Relaxed structures: Pnma Sr2Ge(100) on Fd-3m Si(100)

3 cells of Sr2Ge(100) on 10 of Si(100), with [01-1] along [010]; the film is strained by +3.1% and −3.1% in the plane and +0.3% along its normal. The learned potential PET-MAD placed the film on the substrate, for up to three pairs of terminations. DFT then relaxed up to 6 Å on each side of the interface, with the rest of the substrate held and the rest of the film rigid, and the same atoms of each slab alone.

The interface (36 Ge, 20 H, 170 Si and 72 Sr atoms), relaxed in r2SCAN+rVV10:
298
Lattice="-7.6806 7.6806 0 -11.5209 -7.6806 0 0 0 60.48" pbc="T T F"
H -9.598 -6.021 6.519
H -13.438 -2.181 6.519
H -9.598 -2.181 6.519
H -5.758 -2.181 6.519
H -13.438 1.659 6.519
H -9.598 1.66 6.519
H -5.758 1.66 6.519
H -1.917 1.66 6.519
H -9.598 5.5 6.519
H -5.758 5.5 6.519
H -13.447 -3.99 7.669
H -9.606 -3.99 7.669
H -17.287 -0.15 7.669
H -13.447 -0.15 7.669
H -9.606 -0.15 7.669
H -5.766 -0.15 7.669
H -1.926 -0.15 7.669
H -13.447 3.691 7.669
H -9.606 3.691 7.669
H -5.766 3.691 7.669
Si -13.441 -5.457 7.892
Si -9.601 -5.457 7.892
Si -17.282 -1.617 7.892
Si -13.441 -1.617 7.892
Si -9.601 -1.617 7.892
Si -5.761 -1.617 7.892
Si -13.441 2.223 7.892
Si -9.601 2.223 7.892
Si -5.761 2.223 7.892
Si -9.601 6.063 7.892
Si -11.522 -5.785 9.183
Si -15.363 -1.945 9.183
Si -11.522 -1.945 9.183
Si -7.682 -1.945 9.183
Si -3.842 -1.945 9.183
Si -15.363 1.896 9.183
Si -11.522 1.895 9.183
Si -7.682 1.896 9.183
Si -3.842 1.896 9.183
Si -7.682 5.736 9.183
Si -11.521 -3.863 10.54
Si -7.68 -3.863 10.54
Si -15.361 -0.022 10.54
Si -11.521 -0.022 10.54
Si -7.68 -0.022 10.54
Si -3.84 -0.022 10.54
Si -11.521 3.818 10.54
Si -7.68 3.818 10.54
Si -3.84 3.818 10.54
Si -7.68 7.658 10.54
Si -13.441 -3.838 11.896
Si -9.601 -3.838 11.896
Si -5.761 -3.838 11.896
Si -17.282 0.002 11.896
Si -13.441 0.002 11.896
Si -9.601 0.002 11.896
Si -5.761 0.002 11.896
Si -1.921 0.002 11.896
Si -9.601 3.842 11.896
Si -5.761 3.842 11.896
Si -9.601 -5.76 13.251
Si -13.441 -1.92 13.251
Si -9.601 -1.92 13.251
Si -5.76 -1.92 13.251
Si -13.441 1.92 13.251
Si -9.601 1.92 13.251
Si -5.76 1.92 13.251
Si -1.92 1.92 13.251
Si -9.601 5.76 13.251
Si -5.76 5.76 13.251
Si -11.521 -5.76 14.608
Si -15.361 -1.92 14.608
Si -11.521 -1.92 14.608
Si -7.681 -1.92 14.608
Si -3.84 -1.92 14.608
Si -15.361 1.92 14.608
Si -11.521 1.92 14.608
Si -7.681 1.92 14.608
Si -3.84 1.92 14.608
Si -7.681 5.76 14.608
Si -11.521 -3.84 15.966
Si -7.681 -3.84 15.966
Si -15.361 0 15.966
Si -11.521 0 15.966
Si -7.681 0 15.966
Si -3.84 0 15.966
Si 0 0 15.966
Si -11.521 3.84 15.966
Si -7.681 3.84 15.966
Si -3.84 3.84 15.966
Si -13.441 -3.84 17.324
Si -9.601 -3.84 17.324
Si -5.76 -3.84 17.324
Si -17.281 0 17.324
Si -13.441 0 17.324
Si -9.601 0 17.324
Si -5.76 0 17.324
Si -1.92 0 17.324
Si -9.601 3.84 17.324
Si -5.76 3.84 17.324
Si -9.601 -5.76 18.682
Si -13.441 -1.92 18.682
Si -9.601 -1.92 18.682
Si -5.76 -1.92 18.682
Si -13.441 1.92 18.682
Si -9.601 1.92 18.682
Si -5.76 1.92 18.682
Si -1.92 1.92 18.682
Si -9.601 5.76 18.682
Si -5.76 5.76 18.682
Si -11.521 -5.76 20.039
Si -15.361 -1.92 20.039
Si -11.521 -1.92 20.039
Si -7.681 -1.92 20.039
Si -3.84 -1.92 20.039
Si -15.361 1.92 20.039
Si -11.521 1.92 20.039
Si -7.681 1.92 20.039
Si -3.84 1.92 20.039
Si -7.681 5.76 20.039
Si -11.521 -3.84 21.397
Si -7.681 -3.84 21.397
Si -15.361 0 21.397
Si -11.521 0 21.397
Si -7.681 0 21.397
Si -3.84 0 21.397
Si 0 0 21.397
Si -11.521 3.84 21.397
Si -7.681 3.84 21.397
Si -3.84 3.84 21.397
Si -13.441 -3.84 22.755
Si -9.601 -3.84 22.755
Si -5.76 -3.84 22.755
Si -17.281 0 22.755
Si -13.441 0 22.755
Si -9.601 0 22.755
Si -5.76 0 22.755
Si -1.92 0 22.755
Si -9.601 3.84 22.755
Si -5.76 3.84 22.755
Si -9.601 -5.76 24.113
Si -13.441 -1.92 24.113
Si -9.601 -1.92 24.113
Si -5.76 -1.92 24.113
Si -13.441 1.92 24.113
Si -9.601 1.92 24.113
Si -5.76 1.92 24.113
Si -1.92 1.92 24.113
Si -9.601 5.76 24.113
Si -5.76 5.76 24.113
Si -11.524 -5.707 25.397
Si -7.696 1.838 25.43
Si -7.686 5.75 25.385
Si -15.353 -1.974 25.52
Si -7.699 -1.983 25.461
Si -11.522 -1.852 25.486
Si -3.831 -1.917 25.536
Si -15.364 1.892 25.517
Si -11.505 1.97 25.479
Si -3.822 1.956 25.528
Si -11.517 -7.656 26.631
Si -7.644 3.807 26.648
Si -11.585 -3.817 26.768
Si -7.786 -0.085 26.802
Si -7.729 -3.859 26.895
Si -15.333 -0.057 26.868
Si -3.771 0.038 26.885
Si -11.413 0.094 26.862
Si -11.489 3.833 26.932
Si -15.313 -3.851 27.016
Si -5.844 -0.018 28.043
Si -17.394 0.057 28.063
Si -9.402 3.841 28.135
Si -9.744 -3.817 28.163
Si -13.331 0.021 28.166
Si -1.716 -0.031 28.175
Si -5.887 3.838 28.155
Si -13.498 3.798 28.284
Si -13.287 -3.904 28.391
Si -9.568 0.015 28.4
Si -6.451 1.832 29.339
Si -6.568 5.839 29.31
Si -12.578 -1.882 29.432
Si -10.101 -5.754 29.459
Si -5.905 -1.792 29.55
Si -8.86 1.987 29.648
Si -8.983 5.764 29.551
Si -12.484 -5.933 29.67
Si -10.226 -1.949 29.675
Si -13.43 1.782 29.731
Sr -15.23 -1.162 30.241
Sr -3.834 0.687 30.35
Sr -11.332 3.884 30.383
Sr -7.898 -3.795 30.661
Sr -6.623 3.744 31.411
Sr -11.46 0.385 31.736
Ge -5.367 -1.672 31.847
Sr -17.682 0.062 31.842
Ge -14.435 1.423 32.026
Sr -12.771 -3.608 32.066
Ge -9.932 -2.217 32.21
Ge -1.337 1.066 32.17
Ge -9.294 2.524 32.169
Ge -15.756 -2.893 32.813
Sr -10.059 5.933 32.845
Sr -7.68 -0.161 33.289
Sr -9.166 -4.766 34.019
Sr -13.011 3.784 34.141
Sr -3.88 2.006 34.225
Sr -14.254 -0.73 34.34
Sr -6.67 5.103 34.602
Sr -9.429 2.888 35.164
Sr -12.055 -6.908 35.266
Sr -10.682 -1.799 35.269
Ge -12.936 -4.061 36.101
Ge -2.695 -1.501 36.101
Ge -11.656 1.059 36.101
Ge -7.816 -2.782 36.21
Ge -16.777 -0.222 36.21
Ge -6.536 2.338 36.21
Sr -15.829 -3.207 36.943
Sr -5.589 -0.647 36.943
Sr -14.549 1.913 36.943
Sr -10.463 -4.682 38.038
Sr -9.183 0.439 38.038
Sr -7.903 5.559 38.038
Sr -13.022 -1.268 38.334
Sr -2.781 1.292 38.334
Sr -11.742 3.852 38.334
Sr -7.656 -2.747 39.436
Sr -16.616 -0.187 39.436
Sr -6.376 2.373 39.436
Ge -15.67 -3.175 40.171
Ge -5.429 -0.615 40.171
Ge -14.39 1.945 40.171
Ge -11.828 -7.014 40.274
Ge -10.548 -1.894 40.274
Ge -9.268 3.226 40.274
Sr -12.776 -4.027 41.009
Sr -2.535 -1.467 41.009
Sr -11.496 1.093 41.009
Sr -9.182 -5.112 42.112
Sr -7.902 0.009 42.112
Sr -6.622 5.129 42.112
Sr -5.347 -3.411 42.405
Sr -14.308 -0.85 42.405
Sr -4.067 1.71 42.405
Sr -11.989 -7.047 43.501
Sr -10.709 -1.927 43.501
Sr -9.429 3.194 43.501
Ge -12.936 -4.061 44.236
Ge -2.695 -1.501 44.236
Ge -11.656 1.059 44.236
Ge -7.816 -2.782 44.346
Ge -16.777 -0.222 44.346
Ge -6.536 2.338 44.346
Sr -15.829 -3.207 45.078
Sr -5.589 -0.647 45.078
Sr -14.549 1.913 45.078
Sr -10.463 -4.682 46.174
Sr -9.183 0.439 46.174
Sr -7.903 5.559 46.174
Sr -13.022 -1.268 46.47
Sr -2.781 1.292 46.47
Sr -11.742 3.852 46.47
Sr -7.656 -2.747 47.572
Sr -16.616 -0.187 47.572
Sr -6.376 2.373 47.572
Ge -15.67 -3.175 48.306
Ge -5.429 -0.615 48.306
Ge -14.39 1.945 48.306
Ge -11.828 -7.014 48.409
Ge -10.548 -1.894 48.409
Ge -9.268 3.226 48.409
Sr -12.774 -4.044 49.071
Sr -2.534 -1.484 49.071
Sr -11.494 1.077 49.071
Sr -9.175 -5.125 50.267
Sr -7.895 -0.004 50.267
Sr -6.615 5.116 50.267
Sr -5.349 -3.417 50.615
Sr -14.31 -0.856 50.615
Sr -4.069 1.704 50.615
Sr -12.111 -7.04 51.608
Sr -10.831 -1.92 51.608
Sr -9.551 3.201 51.608
Ge -12.882 -4.126 52.204
Ge -2.642 -1.565 52.204
Ge -11.602 0.995 52.204
Ge -7.869 -2.743 52.759
Ge -16.83 -0.182 52.759
Ge -6.589 2.378 52.759
Sr -15.5 -3.299 53.451
Sr -5.259 -0.739 53.451
Sr -14.22 1.821 53.451
Sr -10.295 -4.779 53.973
Sr -9.015 0.341 53.973
Sr -7.734 5.462 53.973

The strained slab of Pnma Sr2Ge(100) alone (36 Ge and 72 Sr atoms), relaxed in r2SCAN+rVV10:
108
Lattice="-7.6806 7.6806 0 -11.5209 -7.6806 0 0 0 38.4" pbc="T T F"
Sr -13.215 -1.185 7.48
Sr -2.974 1.375 7.48
Sr -11.935 3.936 7.48
Sr -8.002 -2.684 7.957
Sr -16.962 -0.122 7.956
Sr -6.721 2.438 7.957
Ge -15.62 -3.231 8.712
Ge -5.379 -0.672 8.711
Ge -14.34 1.889 8.712
Ge -11.898 -6.955 9.242
Ge -10.618 -1.835 9.242
Ge -9.338 3.287 9.241
Sr -12.663 -4.045 9.823
Sr -2.423 -1.485 9.823
Sr -11.382 1.075 9.822
Sr -9.165 -5.128 10.793
Sr -7.883 -0.008 10.793
Sr -6.604 5.115 10.792
Sr -5.358 -3.409 11.196
Sr -14.319 -0.846 11.195
Sr -4.078 1.714 11.196
Sr -11.981 -7.049 12.362
Sr -10.701 -1.928 12.362
Sr -9.421 3.192 12.361
Ge -12.945 -4.075 13.046
Ge -2.704 -1.515 13.046
Ge -11.665 1.046 13.046
Ge -7.825 -2.796 13.155
Ge -16.785 -0.236 13.155
Ge -6.545 2.325 13.155
Sr -15.838 -3.221 13.888
Sr -5.597 -0.661 13.888
Sr -14.558 1.9 13.888
Sr -10.472 -4.696 14.983
Sr -9.192 0.425 14.983
Sr -7.912 5.545 14.983
Sr -13.03 -1.282 15.279
Sr -2.789 1.278 15.279
Sr -11.75 3.838 15.279
Sr -7.664 -2.761 16.382
Sr -16.625 -0.201 16.382
Sr -6.384 2.359 16.382
Ge -15.679 -3.189 17.116
Ge -5.438 -0.629 17.116
Ge -14.399 1.932 17.116
Ge -11.837 -7.028 17.219
Ge -10.557 -1.908 17.219
Ge -9.277 3.213 17.219
Sr -12.785 -4.041 17.955
Sr -2.544 -1.481 17.955
Sr -11.505 1.079 17.955
Sr -9.191 -5.126 19.057
Sr -7.911 -0.005 19.057
Sr -6.631 5.115 19.057
Sr -5.356 -3.424 19.35
Sr -14.316 -0.864 19.35
Sr -4.076 1.696 19.35
Sr -11.998 -7.061 20.446
Sr -10.718 -1.941 20.446
Sr -9.438 3.18 20.446
Ge -12.945 -4.075 21.181
Ge -2.704 -1.515 21.181
Ge -11.665 1.046 21.181
Ge -7.825 -2.796 21.291
Ge -16.785 -0.236 21.291
Ge -6.545 2.325 21.291
Sr -15.838 -3.221 22.023
Sr -5.597 -0.661 22.023
Sr -14.558 1.9 22.023
Sr -10.472 -4.696 23.119
Sr -9.192 0.425 23.119
Sr -7.912 5.545 23.119
Sr -13.03 -1.282 23.415
Sr -2.789 1.278 23.415
Sr -11.75 3.838 23.415
Sr -7.664 -2.761 24.517
Sr -16.625 -0.201 24.517
Sr -6.384 2.359 24.517
Ge -15.679 -3.189 25.251
Ge -5.438 -0.629 25.251
Ge -14.399 1.932 25.251
Ge -11.837 -7.028 25.354
Ge -10.557 -1.908 25.354
Ge -9.277 3.213 25.354
Sr -12.783 -4.057 26.016
Sr -2.542 -1.497 26.016
Sr -11.503 1.063 26.016
Sr -9.184 -5.138 27.212
Sr -7.904 -0.018 27.212
Sr -6.624 5.102 27.212
Sr -5.357 -3.43 27.561
Sr -14.318 -0.87 27.561
Sr -4.077 1.69 27.561
Sr -12.12 -7.054 28.554
Sr -10.84 -1.933 28.554
Sr -9.559 3.187 28.554
Ge -12.891 -4.139 29.149
Ge -2.65 -1.579 29.149
Ge -11.611 0.981 29.149
Ge -7.878 -2.756 29.704
Ge -16.839 -0.196 29.704
Ge -6.598 2.364 29.704
Sr -15.509 -3.313 30.396
Sr -5.268 -0.753 30.396
Sr -14.229 1.807 30.396
Sr -10.303 -4.793 30.919
Sr -9.023 0.327 30.919
Sr -7.743 5.448 30.919
